Relaxed surfaces of NiMgGeO4 (Imma)

Miller indices refer to the conventional cell with roughly a = 5.8 Å, b = 5.8 Å, c = 8.2 Å. A slab's termination, or an adsorbate's site, needn't be the most stable one. Unless it was free, the lattice is the bulk crystal's, which may come from another functional.

A (001) slab (8 Ge, 8 Mg, 8 Ni and 32 O atoms), relaxed in r2SCAN+U:
56
Lattice="5.8076 0 0 0 5.8514 0 0 0 30.8085" pbc="T T F"
O 4.027 1.254 7.075
O 4.982 4.603 7.073
Ni 4.505 2.929 7.546
Ge 4.505 0.002 8.128
O 0.199 0.083 9.198
Mg 1.664 1.489 9.228
O 0.101 2.905 9.182
O 3.102 2.951 9.182
Mg 1.54 4.366 9.229
O 3.004 5.772 9.198
Ge 4.505 2.928 10.291
Ni 0.159 0.025 11.257
O 1.613 1.497 11.282
O 4.493 1.466 11.294
O 1.589 4.358 11.282
O 4.518 4.39 11.294
Ni 3.044 5.831 11.257
Ge 1.601 2.928 12.343
O 0.147 0.004 13.335
O 3.055 0 13.335
O 0.14 2.924 13.348
O 3.063 2.932 13.348
Mg 4.501 1.457 13.351
Mg 4.51 4.398 13.351
Ge 1.601 0.002 14.349
O 1.602 1.45 15.393
O 4.505 1.45 15.415
Ni 0.15 2.928 15.404
Ni 3.053 2.928 15.404
O 1.601 4.406 15.393
O 4.505 4.406 15.415
Ge 4.505 0.002 16.459
O 0.152 0 17.474
O 3.051 0.004 17.473
Mg 1.597 1.457 17.457
O 0.159 2.932 17.461
O 3.044 2.924 17.461
Mg 1.606 4.398 17.457
Ge 4.505 2.928 18.465
O 1.589 1.466 19.515
O 4.517 1.497 19.526
O 1.614 4.39 19.514
O 4.493 4.358 19.526
Ni 3.062 0.025 19.552
Ni 0.14 5.831 19.552
Ge 1.601 2.928 20.517
O 3.103 0.083 21.61
Mg 4.567 1.489 21.58
O 3.005 2.905 21.627
O 0.198 2.951 21.626
Mg 4.443 4.366 21.579
O 0.1 5.772 21.61
Ge 1.601 0.002 22.68
Ni 1.602 2.929 23.262
O 1.123 1.254 23.734
O 2.078 4.603 23.736

A (001) slab (8 Ge, 8 Mg, 8 Ni and 32 O atoms, net moment 2 μB), relaxed in r2SCAN+U with the first 21 atoms held:
56
Lattice="5.8076 0 0 0 5.8514 0 0 0 29.7512" pbc="T T F"
Ge 1.452 2.926 12.335
O 2.911 0 13.345
O 5.801 0 13.345
Mg 4.356 1.463 13.345
O 2.911 2.926 13.345
O 5.801 2.926 13.345
Mg 4.356 4.389 13.345
Ge 1.452 0 14.355
O 1.452 1.449 15.396
O 4.356 1.449 15.413
Ni 0 2.926 15.404
Ni 2.904 2.926 15.404
O 1.452 4.403 15.396
O 4.356 4.403 15.413
Ge 4.356 0 16.453
O 0.007 0 17.463
O 2.897 0 17.463
Mg 1.452 1.463 17.463
O 0.007 2.926 17.463
O 2.897 2.926 17.463
Mg 1.452 4.389 17.463
O 4.356 1.546 7.207
O 1.452 1.791 7.199
O 1.452 4.06 7.199
O 4.356 4.306 7.207
Ni 2.93 2.926 7.273
Ni 5.782 2.926 7.273
Ge 4.356 0 8.143
O 0.013 0 9.165
O 2.891 0 9.165
Mg 1.452 1.465 9.223
Mg 1.452 4.386 9.223
O 0 2.926 9.296
O 2.904 2.926 9.296
Ge 4.356 2.926 10.29
Ni 0.002 0 11.275
Ni 2.901 0 11.275
O 1.452 1.471 11.296
O 4.356 1.459 11.297
O 1.452 4.38 11.296
O 4.356 4.392 11.297
Ge 4.356 2.926 18.456
Ni 0.004 0 19.531
Ni 2.9 0 19.531
O 4.356 1.474 19.484
O 4.356 4.377 19.484
O 1.452 1.473 19.551
O 1.452 4.378 19.551
Ge 1.452 2.926 20.617
Mg 4.356 1.525 21.488
Mg 4.356 4.326 21.488
O 2.951 0 21.62
O 5.76 0 21.62
O 2.906 2.926 21.621
O 5.806 2.926 21.621
Ge 1.452 0 22.665

A (110) slab (12 Ge, 12 Mg, 12 Ni and 48 O atoms), relaxed in r2SCAN+U with the first 28 atoms held:
84
Lattice="8.2357 0 0 0 8.2442 0 0 0 25.6653" pbc="T T F"
Ge 3.069 1.023 11.282
Ge 7.187 5.145 11.282
Ni 0 2.046 12.312
O 6.177 2.041 12.307
O 2.059 2.051 12.317
Mg 2.059 4.107 12.312
O 4.126 4.097 12.322
O 8.227 4.117 12.303
O 2.059 6.163 12.307
Ni 4.118 6.168 12.312
O 6.177 6.173 12.317
O 0.009 8.219 12.322
O 4.109 8.239 12.303
Mg 6.177 8.229 12.312
Ge 5.167 3.068 13.343
Ge 1.049 7.19 13.343
Mg 2.059 2.03 14.373
O 4.126 2.04 14.364
O 8.227 2.02 14.383
Ni 0 4.091 14.373
O 2.059 4.086 14.368
O 6.177 4.096 14.378
O 4.109 6.142 14.383
O 0.009 6.162 14.364
Mg 6.177 6.152 14.373
O 2.059 8.218 14.378
Ni 4.118 8.213 14.373
O 6.177 8.208 14.368
Ge 7.08 0.943 7.105
Ge 2.962 5.065 7.105
O 4.133 0.009 8.163
Mg 2.103 0.07 8.248
O 2.062 2.081 8.154
O 6.135 2.114 8.157
O 0.015 4.131 8.163
O 4.132 4.111 8.156
Mg 6.22 4.192 8.248
O 2.017 6.236 8.157
O 6.18 6.203 8.154
O 0.014 8.233 8.156
Ni 4.073 2.034 8.267
Ni 8.191 6.156 8.267
Ge 1.039 3.099 9.182
Ge 5.157 7.221 9.182
Ni 0.001 0.002 10.242
O 6.177 0.005 10.236
O 0.006 2.066 10.227
Mg 6.186 2.057 10.241
O 2.059 4.127 10.236
Ni 4.119 4.124 10.242
Mg 2.068 6.179 10.241
O 4.124 6.188 10.227
O 4.115 2.054 10.273
O 6.179 4.116 10.258
O 8.232 6.176 10.273
O 2.061 8.238 10.258
Ge 7.177 1.004 15.374
Ge 3.059 5.126 15.374
O 6.188 2.02 16.405
O 4.102 4.106 16.372
O 2.07 6.142 16.405
O 8.219 8.228 16.372
O 2.082 1.994 16.462
Ni 4.145 2.034 16.457
O 0.016 4.065 16.527
Mg 6.182 4.07 16.464
O 6.2 6.116 16.462
Ni 0.027 6.157 16.457
Mg 2.064 8.192 16.464
O 4.134 8.187 16.527
Ge 1.073 3.004 17.527
Ge 5.191 7.126 17.527
Ni 8.155 0.021 18.386
Mg 6.24 1.932 18.444
O 4.258 2.342 18.414
Ni 4.037 4.143 18.386
Mg 2.123 6.054 18.444
O 0.14 6.464 18.414
O 8.234 1.953 18.495
O 5.817 3.882 18.479
O 2.113 4.074 18.505
O 4.116 6.075 18.495
O 1.7 8.004 18.479
O 6.231 8.196 18.505

A (211) slab (20 Ge, 20 Mg, 20 Ni and 80 O atoms), relaxed in r2SCAN+U:
140
Lattice="10.0775 0 0 3.3837 11.151 0 0 0 26.7726" pbc="T T F"
Ni 1.837 2.48 7.496
O 4.306 6.087 7.647
O 5.232 9.227 7.627
O 2.547 0.776 7.722
O 3.391 3.46 7.726
O 8.459 3.499 7.742
O 10.176 9.058 7.729
O 9.471 6.231 7.948
O 7.7 0.61 7.971
Mg 5.521 7.444 8.235
Mg 4.198 1.738 8.359
Ge 6.993 3.993 8.439
Mg 11.021 7.311 8.388
Ge 8.707 9.488 8.44
Mg 9.15 1.732 8.464
Ni 10.079 4.551 8.45
Ni 11.826 10.075 8.453
Ge 3.452 5.006 8.632
Ge 5.12 10.59 8.621
O 5.89 2.748 8.939
O 0.078 0.008 8.968
O 1.766 5.484 8.97
O 6.744 5.599 8.976
O 2.54 8.321 9.04
O 7.571 8.299 8.958
O 8.414 11.12 8.959
O 10.879 2.732 9.055
Ni 6.774 0.932 9.64
Ni 8.47 6.552 9.593
O 3.371 1.976 10.24
O 5.043 7.567 10.225
O 5.936 10.365 10.243
O 8.412 2.002 10.334
O 4.248 4.732 10.251
O 9.241 4.715 10.323
O 10.117 7.579 10.301
O 10.927 10.3 10.333
Ge 1.712 2.483 10.614
Ge 3.367 8.083 10.553
Mg 4.197 0.215 10.91
Mg 9.264 0.186 10.866
Ni 5.043 2.978 10.907
Mg 5.879 5.825 10.872
Mg 10.957 5.783 10.851
Ni 6.717 8.562 10.862
Ge 8.415 3.482 11.291
Ge 10.112 9.044 11.278
O 0.854 1.228 11.512
O 5.885 1.21 11.528
O 1.688 3.999 11.508
O 6.729 4.013 11.493
O 2.554 6.794 11.501
O 7.579 6.792 11.509
O 3.385 9.582 11.517
O 8.423 9.579 11.493
Ni 3.391 5.011 12.094
Ni 5.078 10.579 12.099
O 10.104 6.014 12.744
O 3.375 0.444 12.772
O 8.413 0.441 12.753
O 4.211 3.217 12.782
O 9.259 3.235 12.822
O 5.072 6.017 12.763
O 5.909 8.796 12.769
O 10.949 8.806 12.815
Ge 6.748 0.955 13.078
Ge 8.435 6.539 13.051
Ni 10.09 1.453 13.402
Mg 5.903 4.242 13.387
Mg 10.942 4.242 13.387
Ni 11.793 7.032 13.372
Mg 7.595 9.818 13.387
Mg 12.634 9.818 13.387
Ge 3.371 1.946 13.722
Ge 5.058 7.53 13.696
O 1.702 2.471 14.029
O 6.734 2.468 14.01
O 2.548 5.249 13.952
O 7.596 5.268 13.991
O 3.393 8.043 14.02
O 8.431 8.041 14.002
O 4.241 10.83 13.958
O 9.281 10.84 14.004
Ni 8.415 3.474 14.679
Ni 10.112 9.057 14.674
O 5.921 7.275 15.246
O 4.227 1.693 15.264
O 9.253 1.69 15.273
O 5.077 4.472 15.28
O 10.119 4.486 15.266
O 10.953 7.257 15.261
O 6.767 10.057 15.28
O 11.805 10.053 15.257
Ge 3.391 5.003 15.482
Ge 5.078 10.592 15.496
Mg 0.85 2.702 15.922
Mg 5.927 2.66 15.901
Ni 6.763 5.507 15.866
Mg 2.542 8.298 15.908
Mg 7.609 8.27 15.863
Ni 8.473 11.074 15.911
Ge 8.439 0.402 16.221
Ge 10.095 6.002 16.16
O 3.395 6.482 16.439
O 4.263 9.336 16.44
O 1.69 0.905 16.472
O 6.763 0.918 16.548
O 2.566 3.77 16.45
O 7.558 3.753 16.522
O 8.435 6.509 16.533
O 9.254 9.27 16.531
Ni 5.032 7.553 17.134
Ni 3.336 1.933 17.18
O 9.267 0.164 17.734
O 11.005 5.753 17.719
O 4.235 0.186 17.815
O 5.062 2.886 17.798
O 10.04 3.001 17.803
O 5.916 5.738 17.834
O 6.776 8.516 17.815
O 11.728 8.477 17.806
Ge 8.354 3.479 18.141
Ge 10.07 9.046 18.152
Ni 1.728 3.933 18.323
Ge 4.813 4.492 18.334
Mg 2.656 6.753 18.31
Ni 3.364 9.561 18.32
Ge 6.483 10.148 18.333
Mg 0.786 1.174 18.385
Mg 7.608 6.747 18.414
Mg 6.286 1.04 18.538
O 2.335 2.254 18.826
O 4.106 7.875 18.802
O 3.347 4.986 19.031
O 8.415 5.025 19.047
O 5.014 10.578 19.045
O 7.5 2.398 19.126
O 9.259 7.709 19.051
O 9.958 10.408 19.147
Ni 9.969 6.004 19.278

A (010) slab (8 Ge, 8 Mg, 8 Ni and 32 O atoms), relaxed in r2SCAN+U:
56
Lattice="5.8514 0 0 0 8.2357 0 0 0 25.9352" pbc="T T F"
Ni 0 7.865 7.067
O 1.344 6.62 7.563
O 4.508 6.62 7.563
O 0 1.098 8.124
O 2.926 0.684 8.179
Ge 2.926 7.174 8.305
O 1.357 4.216 8.591
O 4.494 4.216 8.591
Ge 0 5.378 8.59
Mg 1.457 2.24 8.76
Mg 4.394 2.24 8.76
Ni 2.926 4.4 9.924
O 2.926 6.444 9.932
O 0 6.521 10.008
Ni 0 0.35 10.071
O 2.926 2.376 10.123
O 0 2.327 10.231
Mg 1.468 6.461 11.429
Mg 4.383 6.461 11.429
O 1.477 0.287 11.47
O 4.374 0.287 11.47
Ge 2.926 1.337 11.543
O 1.46 4.424 11.514
O 4.392 4.424 11.514
Ge 0 3.407 11.6
Ni 2.926 4.413 12.942
O 0 6.459 12.911
O 2.926 6.492 12.86
Ni 0 0.295 12.968
O 2.926 2.341 12.998
O 0 2.375 13.049
Ge 2.926 7.524 14.31
O 1.466 0.306 14.395
O 4.385 0.306 14.395
O 1.448 4.404 14.44
O 4.403 4.404 14.44
Ge 0 5.455 14.366
Mg 1.458 2.343 14.48
Mg 4.394 2.343 14.48
O 2.926 6.444 15.678
Ni 2.926 4.468 15.838
O 0 6.494 15.786
O 2.926 2.402 15.902
Ni 0 0.282 15.985
O 0 2.326 15.978
Mg 1.468 6.357 17.149
Mg 4.383 6.357 17.149
O 1.568 0.097 17.318
O 4.283 0.097 17.318
Ge 2.926 1.259 17.319
Ge 0 3.055 17.604
O 0 4.801 17.731
O 2.926 5.215 17.784
O 1.581 2.501 18.347
O 4.27 2.501 18.347
Ni 2.926 3.746 18.841
